Relaxed crystal structures

ThIrB4 (I4/mmm), relaxed in r2SCAN:
{"group": "I4/mmm", "cell": {"a": 4.05, "c": 16.752}, "sites": [["Th", "4e", 0, 0, 0.3897], ["Ir", "4d", 0, 0.5, 0.25], ["B", "8i", 0.3009, 0, 0], ["B", "4e", 0, 0, 0.0786], ["B", "4e", 0, 0, 0.1854]]}
